Relaxed structures from a DFT study of randomly placed Al atoms on Zr sites in Al3Zr (Pm-3m); 5.8 per 100 lattice sites, or 23% of the Zr sites

They can include metastable forms, forms that only their symmetry keeps from distorting, and reference structures, such as a clean host or a free molecule. Many lattices were held, and may come from another functional. Learned potentials proposed many of the starting structures, and made any amorphous part.

A periodic cell (168 Al and 40 Zr atoms), relaxed in PBEsol with the lattice free:
208
Lattice="0.0001 -12.2252 -8.1475 -0.0109 -8.15 12.2209 -16.2586 -0.0067 0.0101" pbc="T T T"
Zr -12.18 -12.244 -8.11
Zr -0.012 -12.187 -8.106
Al -14.227 -12.232 -6.116
Al -10.138 -12.217 -6.116
Al -6.076 -12.225 -6.078
Al -2.085 -12.224 -6.085
Al -12.18 -10.179 -6.11
Al -4.077 -10.154 -6.13
Al -0.023 -10.175 -6.107
Al -8.115 -10.136 -6.117
Al -8.116 -8.108 -4.15
Al -14.234 -14.278 -4.067
Al -10.175 -14.284 -4.059
Al -6.057 -14.234 -4.065
Al -2.07 -14.225 -4.083
Zr -8.173 -12.269 -4.068
Zr -16.223 -12.213 -4.076
Zr -12.187 -12.238 -4.084
Al -4.095 -12.176 -4.097
Al -14.218 -10.184 -4.065
Al -6.112 -10.162 -4.089
Al -2.077 -10.222 -4.083
Al -10.115 -10.122 -4.091
Zr -12.235 -8.151 -4.101
Zr -0.01 -8.146 -4.082
Al -14.233 -6.133 -4.063
Zr -4.014 -8.115 -4.028
Al -4.078 -14.218 -2.084
Al -0.015 -14.237 -2.061
Al -6.084 -12.229 -2.08
Al -2.087 -12.228 -2.086
Al -4.082 -10.225 -2.079
Al -8.127 -10.13 -2.112
Al -10.137 -8.148 -2.068
Al -6.146 -8.138 -2.11
Al -8.13 -6.126 -2.095
Al -10.115 -4.103 -2.095
Al -6.151 -4.097 -2.084
Al -14.231 -16.308 -2.009
Al -10.112 -16.309 -1.968
Al -6.167 -16.293 -1.992
Al -12.191 -14.269 -2.032
Al -8.131 -14.318 -1.966
Al -14.216 -12.224 -2.016
Al -10.155 -12.219 -2.021
Al -0.009 -10.195 -2.043
Al -12.181 -10.146 -1.999
Al -14.205 -8.163 -1.974
Al -2.029 -8.152 -2.025
Al -12.184 -6.16 -2.004
Al -16.258 -6.105 -1.968
Al -4.071 -6.095 -2.031
Al -14.254 -4.087 -1.997
Al -1.974 -4.073 -1.991
Zr -12.228 -16.261 0.006
Zr -4.038 -16.307 -0.043
Zr -0.022 -16.234 -0.012
Al -10.101 -14.311 0.026
Al -6.135 -14.302 0.005
Al -14.239 -14.25 0.012
Al -2.081 -14.238 0.001
Zr -12.183 -12.266 0.007
Zr -8.136 -12.184 0.013
Zr -4.092 -12.208 0.002
Zr -0.016 -12.231 0.001
Al -14.179 -10.163 0.001
Al -6.093 -10.189 0.002
Al -2.075 -10.223 0.011
Al -10.192 -10.133 -0.007
Zr -8.081 -8.176 0.012
Zr -0.055 -8.208 0.015
Al -12.16 -8.142 -0.002
Zr -4.075 -8.144 -0.01
Al -10.154 -6.172 -0.007
Al -14.231 -6.133 0.002
Al -6.128 -6.122 0.007
Al -1.999 -6.067 0.005
Al -16.24 -4.09 -0.013
Zr -12.148 -4.073 0.003
Zr -4.109 -4.085 -0.004
Al -14.264 -2.068 0.001
Al -6.098 -2.051 -0.001
Al -1.987 -2.074 0.001
Al -10.158 -2.044 -0.021
Zr -8.128 -0.05 -0.009
Al -8.149 -16.361 0.099
Zr -8.13 -4.068 0.052
Al -12.198 -18.37 2.002
Al -0.013 -18.373 1.985
Al -14.241 -16.31 2.018
Al -14.219 -12.224 2.03
Al -10.168 -12.221 2.029
Al -0.019 -10.206 2.044
Al -12.199 -10.148 2.008
Al -14.197 -8.162 1.982
Al -2.055 -8.165 2.041
Al -10.164 -8.144 2.043
Al -12.191 -6.152 2.007
Al -4.072 -6.112 2.031
Al -0.004 -6.078 1.98
Al -14.253 -4.087 1.995
Al -2 -4.074 2.005
Al -12.193 -2.061 2.039
Al -0.01 -2.082 2.002
Al -8.128 -2.026 2.045
Al -8.133 -18.291 2.088
Al -4.073 -18.276 2.078
Al -10.114 -16.309 2.084
Al -6.119 -16.289 2.055
Al -2.099 -16.293 2.094
Al -12.193 -14.283 2.055
Al -8.132 -14.308 2.052
Al -4.09 -14.275 2.08
Al -0.028 -14.257 2.067
Al -6.09 -12.227 2.083
Al -2.097 -12.236 2.1
Al -4.077 -10.222 2.113
Al -8.131 -10.131 2.081
Al -6.122 -8.146 2.106
Al -8.129 -6.177 2.083
Al -10.177 -4.097 2.053
Al -6.089 -4.083 2.07
Al -4.063 -2.013 2.081
Zr -8.201 -12.184 4.038
Zr -16.26 -8.155 4.044
Zr -8.15 -4.051 4.038
Al -14.228 -18.378 4.073
Al -10.112 -18.285 4.075
Al -6.1 -18.294 4.085
Al -2.126 -18.277 4.07
Zr -16.219 -16.331 4.075
Zr -12.266 -16.307 4.084
Al -8.064 -16.253 4.093
Al -4.184 -16.254 4.089
Al -14.242 -14.262 4.074
Al -10.12 -14.323 4.071
Al -2.105 -14.276 4.073
Al -6.107 -14.242 4.078
Al -4.128 -12.275 4.104
Zr -16.215 -12.215 4.086
Zr -12.199 -12.234 4.081
Al -14.22 -10.172 4.082
Al -6.082 -10.196 4.093
Al -2.088 -10.239 4.085
Al -10.167 -10.131 4.09
Zr -12.233 -8.138 4.086
Zr -4.03 -8.089 4.087
Al -10.139 -6.157 4.1
Al -14.234 -6.129 4.082
Al -6.159 -6.138 4.095
Al -1.998 -6.107 4.078
Zr -16.245 -4.097 4.112
Zr -12.202 -4.077 4.091
Zr -4.058 -4.123 4.092
Al -8.155 -8.172 4.153
Al -2.11 -16.291 6.043
Al -14.253 -16.31 6.123
Al -10.107 -16.303 6.072
Al -6.112 -16.291 6.112
Al -12.198 -14.279 6.112
Al -8.137 -14.268 6.099
Al -4.087 -14.26 6.075
Al -0.026 -14.276 6.068
Al -14.229 -12.235 6.127
Al -6.121 -12.229 6.104
Al -2.077 -12.229 6.057
Al -8.138 -10.207 6.149
Al -4.063 -10.224 6.074
Al -6.129 -8.151 6.081
Al -4.066 -6.132 6.143
Al -2.03 -4.07 6.102
Al -10.142 -12.237 6.152
Al -16.265 -10.153 6.16
Al -12.206 -10.158 6.16
Al -14.238 -8.155 6.179
Al -1.978 -8.155 6.179
Al -10.178 -8.143 6.167
Al -16.253 -6.177 6.182
Al -12.2 -6.15 6.173
Al -8.136 -6.083 6.156
Al -10.121 -14.284 8.134
Al -6.141 -14.255 8.137
Al -2.042 -14.252 8.148
Zr -16.267 -12.295 8.124
Zr -12.24 -12.27 8.145
Al -8.142 -12.281 8.089
Al -1.978 -10.146 8.145
Al -12.205 -8.161 8.143
Zr -4.03 -12.222 8.181
Al -6.148 -10.263 8.15
Al -14.233 -10.157 8.162
Al -10.163 -10.199 8.163
Al -16.195 -8.186 8.188
Zr -4.122 -8.157 8.174
Zr -8.074 -8.148 8.184
Al -14.234 -6.166 8.164
Al -1.977 -6.171 8.155
Al -10.181 -6.133 8.178
Al -6.129 -6.054 8.167
Al -8.141 -10.26 10.124
Al -12.197 -10.173 10.139
Al -10.196 -8.155 10.136
Al -1.982 -8.146 10.144
Al -16.261 -10.198 10.197
Al -4.063 -10.209 10.172
Al -14.228 -8.161 10.157
Al -6.118 -8.153 10.206
Zr -4.077 -8.194 12.184

A periodic cell (168 Al and 40 Zr atoms), relaxed in PBEsol with the lattice free:
208
Lattice="-12.2179 -8.1555 -4.0643 -8.1442 4.0693 12.2064 -4.0606 12.2177 -8.1333" pbc="T T T"
Al -14.229 4.077 -10.207
Al -12.199 6.069 -10.186
Zr -12.156 8.129 -8.151
Al -14.234 2.022 -8.128
Zr -16.267 4.028 -8.119
Zr -12.257 4.071 -8.097
Al -10.12 6.038 -8.119
Al -14.291 6.17 -8.136
Zr -8.138 8.179 -8.149
Al -6.104 10.182 -8.14
Zr -4.102 12.19 -8.143
Al -16.279 6.177 -6.157
Al -14.29 -0.025 -6.069
Al -10.148 -0.008 -6.108
Al -12.203 2.039 -6.111
Al -8.128 2.057 -6.101
Al -18.296 4.071 -6.094
Al -14.268 4.082 -6.081
Al -10.107 4.068 -6.1
Al -12.207 6.134 -6.055
Al -8.13 6.086 -6.099
Al -14.256 8.136 -6.101
Al -10.181 8.134 -6.056
Al -6.111 8.158 -6.105
Al -8.13 10.188 -6.098
Al -4.057 10.218 -6.106
Al -6.081 12.236 -6.087
Al -12.223 -2.101 -6.048
Al -16.284 1.989 -6.036
Al -10.23 -2.08 -4.053
Al -14.241 -2.046 -4.06
Al -16.247 -0.052 -4.063
Zr -8.136 -0.072 -4.074
Zr -12.172 0.04 -4.121
Al -18.273 1.975 -4.059
Al -14.3 1.975 -4.055
Al -10.095 2.089 -4.076
Al -6.109 2.069 -4.078
Zr -12.253 4.016 -4.077
Al -8.082 4.096 -4.146
Al -4.129 4.095 -4.099
Al -18.342 6.109 -4.053
Al -14.203 6.146 -4.069
Al -10.149 6.083 -4.074
Al -6.097 6.088 -4.065
Al -2.079 6.059 -4.065
Al -12.211 8.145 -4.074
Zr -8.105 8.198 -4.061
Zr -4.062 8.197 -4.11
Al -10.208 10.148 -4.068
Al -14.23 10.164 -4.077
Al -6.092 10.196 -4.057
Zr -8.131 12.213 -4.059
Al -12.237 -4.064 -3.985
Zr -16.289 4.107 -4.049
Zr -16.309 8.098 -4.005
Al -16.291 -2.013 -2.052
Al -18.289 -0.011 -2.085
Al -6.099 0.008 -2.061
Al -16.276 1.979 -2.061
Al -8.137 2.089 -2.095
Al -4.08 2.1 -2.09
Al -10.126 4.063 -2.103
Al -6.119 4.074 -2.098
Al -12.203 6.114 -2.103
Al -8.134 6.062 -2.095
Al -14.189 8.132 -2.078
Al -10.206 8.129 -2.085
Al -16.276 10.226 -2.071
Al -12.208 10.175 -2.054
Al -12.217 -6.054 -2.007
Al -14.207 -4.068 -2.003
Al -10.221 -4.071 -2.022
Al -12.206 -2.034 -2.015
Al -8.141 -2.047 -2.01
Al -14.232 -0.008 -2.025
Al -10.22 0.002 -1.989
Al -12.205 1.966 -1.966
Al -14.241 4.05 -2.029
Al -18.318 4.059 -2.014
Al -2.056 4.077 -2.035
Al -20.359 6.131 -1.986
Al -16.276 6.093 -2.006
Al -4.074 6.097 -2.042
Al -18.378 8.137 -1.973
Al -6.055 8.139 -1.992
Al -8.135 10.172 -2.016
Al -10.215 12.215 -1.996
Al -8.137 14.248 -2.024
Al -14.191 -6.052 -0.001
Zr -16.343 -4.086 0.018
Al -12.188 -3.994 -0.01
Al -14.227 -2.053 0.003
Al -10.199 -2.04 -0.002
Al -6.101 -2.042 0
Al -12.237 -0.096 0.016
Zr -16.334 -0.015 0.034
Zr -8.092 0 -0.002
Zr -4.068 0.01 -0.001
Al -18.301 2.032 0.008
Al -14.199 1.957 0.008
Al -10.235 1.981 -0.003
Al -6.117 2.055 -0.015
Al -2 2.096 0.014
Zr -20.348 4.017 0.014
Zr -4.101 4.047 0.039
Zr -16.265 4.065 0.018
Zr -12.224 4.115 0.003
Zr -8.153 4.084 0.046
Al -22.34 6.134 0.004
Al -18.347 6.14 0.015
Al -14.247 6.114 0.012
Al -10.179 6.107 -0.009
Al -6.081 6.136 -0.008
Zr -16.242 8.136 -0.037
Zr -12.207 8.093 -0.013
Zr -8.18 8.142 0.003
Al -20.345 8.158 0.044
Al -18.33 10.12 0.011
Al -14.202 10.187 0.006
Al -10.226 10.204 0.011
Al -12.222 12.161 -0.029
Zr -8.11 12.206 0
Al -10.213 14.221 0.015
Al -14.197 -4.074 1.992
Al -12.217 -2.061 2.019
Al -16.289 -2.044 2.035
Al -18.332 -0.019 2.042
Al -14.197 -0.034 2.035
Al -10.22 -0.022 1.998
Al -6.096 0.001 2.035
Al -16.276 2.007 2.036
Al -12.209 1.96 2.007
Al -8.159 2.024 2.021
Al -22.378 4.063 2.037
Al -18.316 4.072 2.046
Al -10.218 4.074 2.043
Al -6.117 4.081 2.035
Al -20.346 6.142 2.013
Al -8.161 6.137 2.043
Al -8.159 10.171 2.024
Al -14.191 12.204 2.014
Al -10.219 12.209 2.006
Al -12.203 14.215 1.982
Al -8.141 -2.072 2.053
Al -20.373 2.013 2.057
Al -4.062 2.048 2.051
Al -14.224 4.059 2.058
Al -16.267 6.161 2.091
Al -12.222 6.157 2.112
Al -18.275 8.14 2.081
Al -14.24 8.141 2.11
Al -10.254 8.145 2.105
Al -16.261 10.102 2.09
Al -12.214 10.168 2.062
Al -18.301 12.181 2.05
Zr -16.29 -4.074 4.04
Al -12.16 -0.055 3.986
Zr -8.114 0.024 4.029
Al -18.329 -2.065 4.093
Al -14.215 -2.014 4.07
Zr -20.318 -0.025 4.056
Zr -16.333 -0.015 4.061
Al -18.336 2.024 4.084
Al -14.198 1.951 4.063
Al -10.214 1.982 4.051
Al -6.113 2.03 4.072
Zr -16.28 4.012 4.066
Zr -12.211 4.046 4.081
Zr -20.352 4.058 4.086
Zr -8.146 4.069 4.055
Al -14.244 6.129 4.08
Al -6.121 6.108 4.072
Al -18.265 6.157 4.082
Al -10.243 6.172 4.085
Al -16.214 8.124 4.142
Al -12.291 8.169 4.133
Zr -8.108 8.164 4.077
Al -10.25 10.137 4.082
Al -14.239 10.153 4.079
Zr -12.207 12.27 4.114
Al -14.205 -0.027 6.047
Al -18.297 -4.078 6.149
Al -10.19 -0.02 6.067
Al -12.214 1.942 6.052
Al -16.277 1.989 6.092
Al -8.153 1.987 6.14
Al -14.237 4.037 6.097
Al -10.195 4.066 6.099
Al -6.135 4.07 6.121
Al -12.223 6.144 6.111
Al -8.164 6.123 6.093
Al -14.244 8.144 6.115
Al -10.256 8.148 6.11
Al -12.22 10.14 6.111
Al -16.29 -2.074 6.161
Al -20.368 -1.993 6.172
Al -18.363 -0.015 6.188
Al -14.22 2.016 8.128
Al -10.147 1.979 8.132
Zr -12.206 4.032 8.14
Zr -8.167 4.107 8.125
Al -10.243 6.175 8.127
Al -18.328 -2.043 8.152
Zr -16.24 0.026 8.164
Zr -12.237 -0.026 8.175
Al -12.206 2.028 10.161
Al -10.182 4.088 10.157

A periodic cell (168 Al and 40 Zr atoms), relaxed in PBEsol with the lattice free:
208
Lattice="-4.0829 12.1936 0.0092 0.0087 -0.0093 -16.2644 -16.323 -4.0615 0.0064" pbc="T T T"
Zr -0.061 -0.005 -16.254
Al -2.058 2.012 -16.256
Al -6.16 6.045 -16.253
Zr -4.127 8.123 -16.255
Zr -8.098 -0.051 -16.248
Zr -4.071 -0.013 -16.204
Al -10.208 1.996 -16.249
Al -6.144 2.077 -16.245
Al -8.176 4.048 -16.163
Al -10.128 6.058 -16.249
Al -10.161 10.154 -16.247
Al -6.134 10.163 -16.247
Al -12.243 -2.069 -14.29
Al -14.267 -0.005 -14.272
Al -12.254 1.978 -14.274
Al -16.3 2.067 -14.286
Al -18.288 4.075 -14.288
Al -14.341 4.073 -14.288
Al -16.321 6.115 -14.313
Al -18.301 8.12 -14.273
Al -14.345 8.126 -14.291
Al -16.302 -1.999 -14.195
Al -10.244 -0.013 -14.246
Al -6.12 -0.006 -14.209
Al -2.032 -0.003 -14.194
Al -8.168 2.06 -14.21
Al -4.07 2.067 -14.22
Al -10.179 4.043 -14.218
Al -6.153 4.067 -14.226
Al -1.961 4.069 -14.183
Al -12.258 6.097 -14.234
Al -8.153 6.076 -14.212
Al -4.047 6.086 -14.221
Al -10.143 8.119 -14.182
Al -6.158 8.116 -14.179
Al -12.242 10.143 -14.224
Al -4.067 10.144 -14.24
Al -8.152 10.098 -14.146
Al -16.207 0.031 -12.252
Al -12.279 -0.009 -12.313
Al -14.263 -2.001 -12.222
Al -10.268 -1.995 -12.223
Zr -8.119 -0.057 -12.195
Zr -4.088 0.044 -12.194
Al -18.274 1.985 -12.201
Al -14.265 1.988 -12.235
Al -10.215 2.017 -12.221
Al -6.187 2.093 -12.203
Al -1.951 2.086 -12.197
Zr -12.291 4.103 -12.203
Al -8.194 4.084 -12.248
Zr -4.061 4.063 -12.196
Al -18.344 6.088 -12.199
Al -14.301 6.099 -12.204
Al -10.165 6.088 -12.195
Al -6.151 6.083 -12.197
Al -8.154 8.03 -12.201
Zr -12.288 8.129 -12.199
Zr -4.022 8.125 -12.202
Al -10.137 10.085 -12.186
Al -6.168 10.104 -12.183
Zr -4.066 12.144 -12.197
Zr -16.312 4.094 -12.147
Zr -16.313 8.083 -12.134
Al -16.292 -1.979 -10.214
Al -12.25 -1.962 -10.228
Al -14.258 0 -10.224
Al -10.263 0.001 -10.248
Al -6.129 0 -10.184
Al -2.016 0.003 -10.194
Al -16.289 1.966 -10.194
Al -12.241 1.974 -10.24
Al -8.178 2.081 -10.243
Al -4.074 2.064 -10.178
Al -10.168 4.042 -10.221
Al -14.261 4.051 -10.164
Al -6.181 4.063 -10.213
Al -1.957 4.065 -10.211
Al -12.25 6.098 -10.161
Al -8.166 6.059 -10.213
Al -4.064 6.085 -10.187
Al -18.375 8.135 -10.17
Al -10.164 8.114 -10.2
Al -6.157 8.105 -10.209
Al -8.156 10.091 -10.226
Al -4.072 10.142 -10.16
Al -12.25 10.152 -10.163
Al -18.354 4.053 -10.149
Al -16.319 6.089 -10.133
Al -14.277 8.133 -10.148
Zr -4.074 0.005 -8.193
Zr -16.298 4.043 -8.164
Zr -16.327 8.142 -8.169
Al -14.259 -2.013 -8.11
Al -10.23 -2.023 -8.119
Zr -16.31 -0.007 -8.065
Zr -12.241 0.006 -8.118
Zr -8.166 -0.012 -8.14
Al -18.332 2.032 -8.113
Al -14.268 2.007 -8.095
Al -10.222 2.008 -8.133
Al -6.124 2.027 -8.144
Al -2.026 2.033 -8.143
Zr -8.173 4.034 -8.067
Zr -12.248 4.056 -8.12
Zr -4.078 4.072 -8.126
Al -18.335 6.089 -8.102
Al -14.298 6.098 -8.098
Al -10.193 6.085 -8.128
Al -6.138 6.085 -8.132
Zr -20.387 8.122 -8.119
Zr -12.249 8.138 -8.115
Zr -8.163 8.126 -8.09
Zr -4.074 8.118 -8.126
Al -10.191 10.159 -8.134
Al -6.127 10.159 -8.138
Al -16.303 -2.053 -6.07
Al -8.176 -2.026 -6.068
Al -6.08 -0.002 -6.071
Al -2.08 -0.005 -6.078
Al -8.177 1.983 -6.076
Al -4.084 1.992 -6.063
Al -10.233 4.037 -6.083
Al -6.1 4.054 -6.083
Al -2.046 4.073 -6.079
Al -12.247 6.091 -6.079
Al -8.161 6.089 -6.097
Al -4.07 6.106 -6.092
Al -10.196 8.127 -6.087
Al -6.124 8.123 -6.095
Al -8.163 10.21 -6.061
Al -4.067 10.164 -6.073
Al -12.242 -2.052 -6
Al -14.223 -0.016 -5.996
Al -10.265 -0.02 -6.019
Al -12.255 1.962 -5.989
Al -16.305 2.106 -5.989
Al -18.293 4.082 -6.02
Al -14.324 4.061 -6.008
Al -16.312 6.115 -6.008
Al -18.291 8.129 -6.018
Al -14.343 8.14 -6.015
Zr -16.368 -0.042 -4.06
Zr -8.146 -0.003 -4.056
Al -4.086 0.006 -4.07
Zr -0.015 -0.002 -4.064
Al -2.105 1.982 -4.064
Zr -8.17 4.056 -4.104
Zr -4.072 4.103 -4.063
Al -6.136 6.072 -4.051
Zr -8.159 8.094 -4.063
Zr -4.136 8.117 -4.058
Al -10.152 10.198 -4.055
Al -6.172 10.202 -4.062
Al -14.231 -2.06 -4.036
Al -10.241 -2.045 -4.04
Al -12.273 -0.07 -3.953
Al -14.278 2.03 -4.023
Al -10.263 1.961 -4.017
Al -6.086 2.006 -4.05
Al -18.303 2.115 -4.043
Al -16.288 4.149 -3.972
Zr -12.197 4.098 -4.041
Al -18.315 6.109 -4.04
Al -14.322 6.12 -4.038
Al -10.175 6.079 -4.044
Zr -12.181 8.113 -4.047
Al -16.318 8.138 -3.943
Al -6.072 0.009 -2.056
Al -2.106 0.001 -2.067
Al -4.097 2.002 -2.057
Al -2.057 4.076 -2.051
Al -8.167 10.213 -2.066
Al -16.336 -2.057 -2.038
Al -12.244 -2.049 -1.999
Al -8.145 -2.025 -2.039
Al -14.263 -0.003 -2.008
Al -10.234 -0.01 -1.989
Al -12.247 1.969 -1.991
Al -16.321 2.109 -2.037
Al -8.164 2.071 -1.966
Al -10.147 4.041 -1.959
Al -18.336 4.092 -2.022
Al -14.302 4.07 -2.021
Al -6.17 4.057 -1.975
Al -8.152 6.026 -1.968
Al -16.321 6.137 -2.009
Al -12.22 6.098 -2.009
Al -4.09 6.112 -2.014
Al -18.338 8.131 -2.001
Al -14.298 8.141 -2.01
Al -10.166 8.128 -2.025
Al -6.142 8.123 -2.028
Al -4.096 10.169 -2.026
Al -16.31 4.14 -0.061
Al -16.323 8.15 -0.072
Al -14.252 -2.045 -0.005
Al -10.243 -2.042 0.005
Zr -16.395 -0.04 -0.047
Al -12.263 -0.044 0.001
Al -14.307 2.032 -0.013
Al -18.302 2.118 -0.006
Zr -12.244 4.12 0.007
Zr -4.035 4.082 0.003
Al -18.333 6.123 0.001
Al -14.334 6.14 -0.001
Zr -12.175 8.133 0.01
Zr -8.15 8.164 -0.025

A periodic cell (156 Al and 52 Zr atoms), relaxed in PBEsol with the lattice free:
208
Lattice="-0.0001 -12.2225 -8.1508 0.0038 -8.1488 12.2267 -16.2814 0.0023 -0.0037" pbc="T T T"
Al -14.246 -12.22 -6.116
Al -10.176 -12.221 -6.115
Al -6.105 -12.222 -6.114
Al -2.035 -12.222 -6.113
Al -12.212 -10.184 -6.116
Al -8.142 -10.184 -6.115
Al -4.071 -10.185 -6.114
Al -0.001 -10.185 -6.113
Al -14.245 -14.258 -4.079
Al -10.175 -14.258 -4.077
Al -6.104 -14.258 -4.076
Al -2.034 -14.259 -4.076
Zr -12.21 -12.221 -4.078
Zr -8.14 -12.222 -4.077
Zr -4.069 -12.222 -4.076
Zr 0.001 -12.223 -4.075
Al -14.245 -10.183 -4.079
Al -10.175 -10.184 -4.078
Al -6.104 -10.184 -4.077
Al -2.034 -10.185 -4.076
Zr -12.21 -8.147 -4.078
Zr -8.14 -8.148 -4.077
Zr -4.069 -8.148 -4.076
Zr 0.001 -8.149 -4.075
Al -14.246 -6.109 -4.079
Al -10.175 -6.11 -4.078
Al -6.105 -6.11 -4.077
Al -2.034 -6.111 -4.076
Al -12.211 -14.258 -2.041
Al -8.141 -14.259 -2.04
Al -4.07 -14.259 -2.039
Al 0 -14.26 -2.038
Al -14.245 -12.22 -2.041
Al -10.175 -12.221 -2.04
Al -6.104 -12.222 -2.039
Al -2.034 -12.222 -2.038
Al -12.211 -10.184 -2.041
Al -8.141 -10.184 -2.04
Al -4.07 -10.185 -2.039
Al 0 -10.186 -2.038
Al -14.245 -8.146 -2.041
Al -10.175 -8.147 -2.04
Al -6.104 -8.148 -2.039
Al -2.034 -8.148 -2.038
Al -12.212 -6.11 -2.041
Al -8.141 -6.11 -2.04
Al -4.071 -6.111 -2.039
Al 0 -6.111 -2.038
Al -14.246 -4.072 -2.041
Al -10.175 -4.073 -2.04
Al -6.105 -4.073 -2.039
Al -2.035 -4.074 -2.038
Zr -12.209 -16.296 -0.002
Zr -8.138 -16.296 -0.001
Zr -4.068 -16.297 0
Zr 0.003 -16.297 0.001
Al -14.244 -14.258 -0.003
Al -10.174 -14.258 -0.002
Al -6.103 -14.259 -0.001
Al -2.033 -14.259 0
Zr -12.209 -12.221 -0.002
Zr -8.139 -12.222 -0.001
Zr -4.068 -12.223 0
Zr 0.002 -12.223 0
Al -14.244 -10.183 -0.003
Al -10.174 -10.184 -0.002
Al -6.104 -10.185 -0.001
Al -2.033 -10.185 0
Zr -12.209 -8.147 -0.002
Zr -8.139 -8.148 -0.001
Zr -4.069 -8.148 0
Zr 0.002 -8.149 0.001
Al -14.245 -6.109 -0.003
Al -10.174 -6.11 -0.002
Al -6.104 -6.11 -0.001
Al -2.034 -6.111 0
Zr -12.21 -4.073 -0.003
Zr -8.14 -4.073 -0.001
Zr -4.069 -4.074 0
Zr 0.001 -4.075 0.001
Al -14.245 -2.035 -0.003
Al -10.175 -2.035 -0.002
Al -6.105 -2.036 -0.001
Al -2.034 -2.037 0
Zr -12.211 0.001 -0.002
Zr -8.14 0.001 -0.002
Zr -4.07 0 0
Zr 0.001 0 0
Al -12.209 -18.332 2.035
Al -8.139 -18.333 2.036
Al -4.068 -18.334 2.037
Al 0.002 -18.334 2.038
Al -14.244 -16.295 2.035
Al -10.173 -16.295 2.036
Al -6.103 -16.296 2.037
Al -2.032 -16.297 2.038
Al -12.21 -14.258 2.035
Al -8.14 -14.259 2.036
Al -4.069 -14.259 2.037
Al 0.001 -14.26 2.038
Al -14.244 -12.221 2.035
Al -10.174 -12.221 2.036
Al -6.103 -12.222 2.037
Al -2.033 -12.222 2.038
Al -12.211 -10.184 2.035
Al -8.14 -10.185 2.036
Al -4.07 -10.185 2.037
Al 0.001 -10.186 2.038
Al -14.245 -8.146 2.035
Al -10.174 -8.147 2.036
Al -6.104 -8.147 2.037
Al -2.034 -8.148 2.038
Al -12.211 -6.11 2.035
Al -8.141 -6.11 2.036
Al -4.07 -6.111 2.037
Al 0 -6.111 2.038
Al -14.245 -4.072 2.035
Al -10.175 -4.073 2.036
Al -6.105 -4.073 2.037
Al -2.034 -4.074 2.038
Al -12.211 -2.035 2.035
Al -8.141 -2.036 2.036
Al -4.071 -2.037 2.037
Al 0 -2.037 2.037
Al -14.242 -18.332 4.073
Al -10.172 -18.332 4.074
Al -6.101 -18.333 4.075
Al -2.031 -18.334 4.076
Zr -12.208 -16.295 4.073
Zr -8.137 -16.296 4.074
Zr -4.067 -16.297 4.075
Zr 0.004 -16.297 4.076
Al -14.243 -14.258 4.073
Al -10.173 -14.258 4.073
Al -6.102 -14.259 4.074
Al -2.032 -14.259 4.075
Zr -12.208 -12.222 4.073
Zr -8.138 -12.222 4.074
Zr -4.067 -12.223 4.075
Zr 0.003 -12.223 4.076
Al -14.243 -10.183 4.073
Al -10.173 -10.184 4.073
Al -6.103 -10.185 4.074
Al -2.032 -10.185 4.075
Zr -12.209 -8.147 4.073
Zr -8.138 -8.148 4.074
Zr -4.068 -8.148 4.075
Zr 0.002 -8.149 4.076
Al -14.244 -6.109 4.072
Al -10.174 -6.11 4.073
Al -6.104 -6.11 4.074
Al -2.033 -6.111 4.075
Zr -12.209 -4.073 4.073
Zr -8.139 -4.074 4.074
Zr -4.069 -4.074 4.075
Zr 0.002 -4.075 4.076
Al -14.243 -16.295 6.111
Al -10.172 -16.295 6.111
Al -6.102 -16.296 6.112
Al -2.031 -16.296 6.113
Al -12.209 -14.258 6.11
Al -8.138 -14.259 6.111
Al -4.068 -14.259 6.112
Al 0.002 -14.26 6.113
Al -14.243 -12.22 6.111
Al -10.173 -12.221 6.111
Al -6.102 -12.222 6.112
Al -2.032 -12.222 6.113
Al -12.209 -10.184 6.11
Al -8.139 -10.185 6.111
Al -4.068 -10.185 6.112
Al 0.002 -10.186 6.113
Al -14.244 -8.147 6.11
Al -10.173 -8.147 6.111
Al -6.103 -8.148 6.112
Al -2.033 -8.148 6.113
Al -12.21 -6.11 6.11
Al -8.14 -6.11 6.111
Al -4.069 -6.111 6.112
Al 0.001 -6.112 6.113
Al -14.244 -4.072 6.11
Al -10.174 -4.073 6.111
Al -6.104 -4.073 6.112
Al -2.033 -4.074 6.113
Zr -12.207 -12.222 8.149
Zr -8.137 -12.222 8.15
Al -14.242 -10.184 8.148
Al -10.172 -10.184 8.149
Al -6.102 -10.185 8.15
Zr -12.208 -8.147 8.149
Zr -8.137 -8.148 8.15
Al -14.243 -6.109 8.148
Al -10.173 -6.11 8.149
Al -6.103 -6.11 8.15
Zr -4.066 -12.223 8.151
Zr 0.004 -12.223 8.152
Al -2.031 -10.185 8.151
Zr -4.067 -8.148 8.151
Zr 0.003 -8.149 8.152
Al -2.032 -6.111 8.151
Al -12.208 -10.184 10.186
Al -8.138 -10.185 10.187
Al -4.068 -10.185 10.188
Al 0.003 -10.186 10.189
Al -14.243 -8.147 10.186
Al -10.172 -8.147 10.187
Al -6.102 -8.148 10.188
Al -2.032 -8.148 10.189
